Relaxed structures from a DFT study of the reaction Si-H* + Hf(NEt2)4 → Si-Hf(NEt2)3* + HNEt2 (ligand exchange on a hydrogen-ended surface) on Si(100)-(2×1), with one H on each dimer atom

They can include metastable forms and reference structures, such as a clean host or a free molecule. Learned potentials proposed many of the starting structures, and made any amorphous part.

A slab (C12H53HfN3Si56), relaxed in r2SCAN+rVV10 with the first 32 atoms held:
125
Lattice="10.8715 0 0 0 10.8715 0 0 0 32.5" pbc="T T F"
H 0.806 0.806 6.006
H 6.239 0.804 6
H 1.912 1.912 6.006
H 7.35 1.914 6
H 3.524 3.524 6.006
H 8.957 3.522 6
H 4.63 4.63 6.006
H 10.068 4.632 6
H 0.804 6.239 6
H 6.242 6.242 6.006
H 7.348 7.348 6.006
H 1.914 7.35 6
H 3.522 8.957 6
H 8.959 8.959 6.006
H 4.632 10.068 6
H 10.066 10.066 6.006
Si 0 0 6.928
Si 5.436 0 6.928
Si 2.718 2.718 6.928
Si 8.154 2.718 6.928
Si 0 5.436 6.928
Si 5.436 5.436 6.928
Si 2.718 8.154 6.928
Si 8.154 8.154 6.928
Si 4.077 1.359 8.287
Si 9.513 1.359 8.287
Si 1.359 4.077 8.287
Si 6.795 4.077 8.287
Si 4.077 6.795 8.287
Si 9.513 6.795 8.287
Si 1.359 9.513 8.287
Si 6.795 9.513 8.287
Si 8.128 0.028 9.641
Si 5.464 2.691 9.641
Si 10.849 2.74 9.644
Si 2.696 5.458 9.64
Si 0.019 8.134 9.639
Si 5.411 8.177 9.643
Si 2.746 10.848 9.65
Si 8.176 5.413 9.651
Si 1.356 1.357 10.921
Si 4.081 4.074 10.909
Si 6.791 6.802 10.923
Si 9.508 9.516 10.91
Si 6.797 1.361 11.09
Si 9.508 4.064 11.09
Si 1.356 6.795 11.07
Si 4.091 9.516 11.094
Si 10.858 0.001 12.231
Si 2.724 2.718 12.225
Si 5.436 5.428 12.229
Si 8.137 8.183 12.234
Si 8.161 2.697 12.509
Si 10.868 5.439 12.467
Si 2.714 8.152 12.467
Si 5.464 10.867 12.507
Si 4.007 1.432 13.72
Si 1.438 4.011 13.705
Si 6.718 4.148 13.733
Si 4.146 6.72 13.705
Si 9.427 6.882 13.685
Si 1.27 9.575 13.701
Si 9.564 1.223 13.76
Si 6.932 9.481 13.784
Si 2.197 0.501 14.9
Si 0.513 2.204 14.887
Si 4.915 3.229 14.942
Si 3.219 4.938 14.937
Si 7.63 5.977 14.906
Si 5.933 7.665 14.903
Si 10.345 8.658 14.913
Si 8.654 10.399 15.177
H 10.825 8.106 16.216
H 2.513 0.147 16.315
H 0.214 2.567 16.302
H 5.279 2.848 16.343
H 2.838 5.314 16.334
H 7.985 5.683 16.323
H 5.548 7.961 16.315
H 5.791 10.462 16.602
H 8.915 2.297 16.661
H 7.621 3.458 16.759
H 9.847 4.511 17.113
C 8.374 2.951 17.378
H 4.215 10.477 17.372
C 5.279 10.618 17.56
H 0.749 9.951 17.719
Hf 8.342 0.25 17.919
H 5.423 0.787 17.863
C 9.37 3.965 17.929
H 10.089 9.141 17.889
H 1.226 1.982 18.208
H 5.494 8.622 18.305
N 7.725 2.104 18.376
C 10.814 9.76 18.442
H 10.151 3.469 18.506
H 8.618 7.356 18.505
H 8.877 4.699 18.567
C 5.767 9.64 18.612
H 5.917 3.118 18.7
N 10.138 0.131 18.81
H 6.931 6.964 18.832
N 7.201 9.729 18.847
H 2.035 0.625 18.988
C 1.355 1.462 19.159
H 0.876 7.981 19.204
C 6.814 2.801 19.258
C 7.847 7.355 19.28
H 7.281 3.725 19.624
C 0.501 8.93 19.593
H 5.23 9.825 19.557
C 0.012 0.995 19.711
C 7.648 8.761 19.842
H 10.25 1.857 19.933
H 1.838 2.143 19.863
H 5.893 1.045 20.141
H 8.157 6.666 20.07
H 1.332 9.438 20.085
H 10.614 8.715 20.347
H 8.585 9.115 20.275
C 6.411 1.953 20.451
H 0.176 0.482 20.669
H 6.919 8.727 20.665
H 7.294 1.653 21.021
H 5.749 2.515 21.112

A slab (C12H53HfN3Si56), relaxed in r2SCAN+rVV10 with the first 32 atoms held:
125
Lattice="10.8715 0 0 0 10.8715 0 0 0 32.5" pbc="T T F"
H 0.806 0.806 6.006
H 6.239 0.804 6
H 1.912 1.912 6.006
H 7.35 1.914 6
H 3.524 3.524 6.006
H 8.957 3.522 6
H 4.63 4.63 6.006
H 10.068 4.632 6
H 0.804 6.239 6
H 6.242 6.242 6.006
H 7.348 7.348 6.006
H 1.914 7.35 6
H 3.522 8.957 6
H 8.959 8.959 6.006
H 4.632 10.068 6
H 10.066 10.066 6.006
Si 0 0 6.928
Si 5.436 0 6.928
Si 2.718 2.718 6.928
Si 8.154 2.718 6.928
Si 0 5.436 6.928
Si 5.436 5.436 6.928
Si 2.718 8.154 6.928
Si 8.154 8.154 6.928
Si 4.077 1.359 8.287
Si 9.513 1.359 8.287
Si 1.359 4.077 8.287
Si 6.795 4.077 8.287
Si 4.077 6.795 8.287
Si 9.513 6.795 8.287
Si 1.359 9.513 8.287
Si 6.795 9.513 8.287
Si 8.126 0.031 9.641
Si 5.462 2.693 9.645
Si 10.848 2.741 9.642
Si 8.178 5.408 9.649
Si 2.699 5.456 9.642
Si 0.021 8.134 9.64
Si 5.413 8.175 9.641
Si 2.743 10.849 9.649
Si 1.354 1.362 10.92
Si 4.08 4.072 10.92
Si 6.792 6.794 10.917
Si 9.51 9.523 10.907
Si 6.796 1.364 11.094
Si 9.509 4.06 11.091
Si 1.359 6.792 11.071
Si 4.092 9.516 11.086
Si 10.852 0.015 12.232
Si 2.717 2.717 12.236
Si 5.441 5.427 12.238
Si 8.142 8.176 12.215
Si 8.16 2.699 12.518
Si 0.001 5.429 12.467
Si 2.72 8.154 12.462
Si 5.456 10.869 12.502
Si 4.002 1.431 13.729
Si 1.429 4 13.725
Si 6.726 4.154 13.75
Si 4.146 6.72 13.709
Si 9.436 6.884 13.667
Si 1.279 9.589 13.681
Si 9.565 1.232 13.78
Si 6.921 9.464 13.753
Si 2.195 0.496 14.92
Si 0.498 2.205 14.938
Si 4.914 3.232 14.946
Si 3.215 4.94 14.94
Si 7.652 5.992 14.905
Si 5.936 7.666 14.9
Si 10.361 8.662 14.881
Si 8.65 10.364 15.127
H 10.847 8.164 16.197
H 2.54 0.086 16.316
H 0.16 2.581 16.346
H 2.842 5.32 16.339
H 8.061 5.732 16.314
H 5.572 7.996 16.308
H 5.255 2.842 16.35
H 8.273 3.327 16.714
H 5.634 0.288 16.875
H 4.637 9.785 17.244
H 6.958 4.088 17.619
C 7.892 3.533 17.717
H 10.156 6.415 17.653
C 5.268 10.552 17.716
Hf 8.34 10.359 17.889
H 3.661 1.086 18.047
H 6.838 1.707 17.955
H 0.757 8.785 18.023
H 0.137 10.403 18.017
H 8.609 4.181 18.224
N 6.422 9.942 18.365
N 8.812 1.348 18.525
C 7.65 2.237 18.467
H 5.9 7.206 18.548
C 4.407 0.546 18.632
H 10.295 2.837 18.554
N 9.611 8.981 18.622
C 0.115 9.465 18.599
C 10.312 6.569 18.721
H 4.379 8.066 18.774
H 0.499 6.778 18.885
H 10.816 1.255 19.069
C 9.984 1.958 19.134
H 8.373 7.389 19.102
H 5.013 1.274 19.175
H 10.082 5.637 19.243
C 5.344 7.847 19.236
C 9.416 7.682 19.255
H 3.875 10.811 19.367
H 7.268 2.451 19.476
C 6.12 9.125 19.536
H 1.703 10.164 19.89
H 7.068 8.861 20.021
C 0.718 9.702 19.978
H 5.155 7.291 20.157
H 9.558 7.762 20.344
H 5.573 9.718 20.281
H 0.839 8.762 20.518
C 9.786 2.363 20.592
H 0.08 10.356 20.576
H 9.048 3.16 20.695
H 10.725 2.726 21.013
H 9.446 1.511 21.186
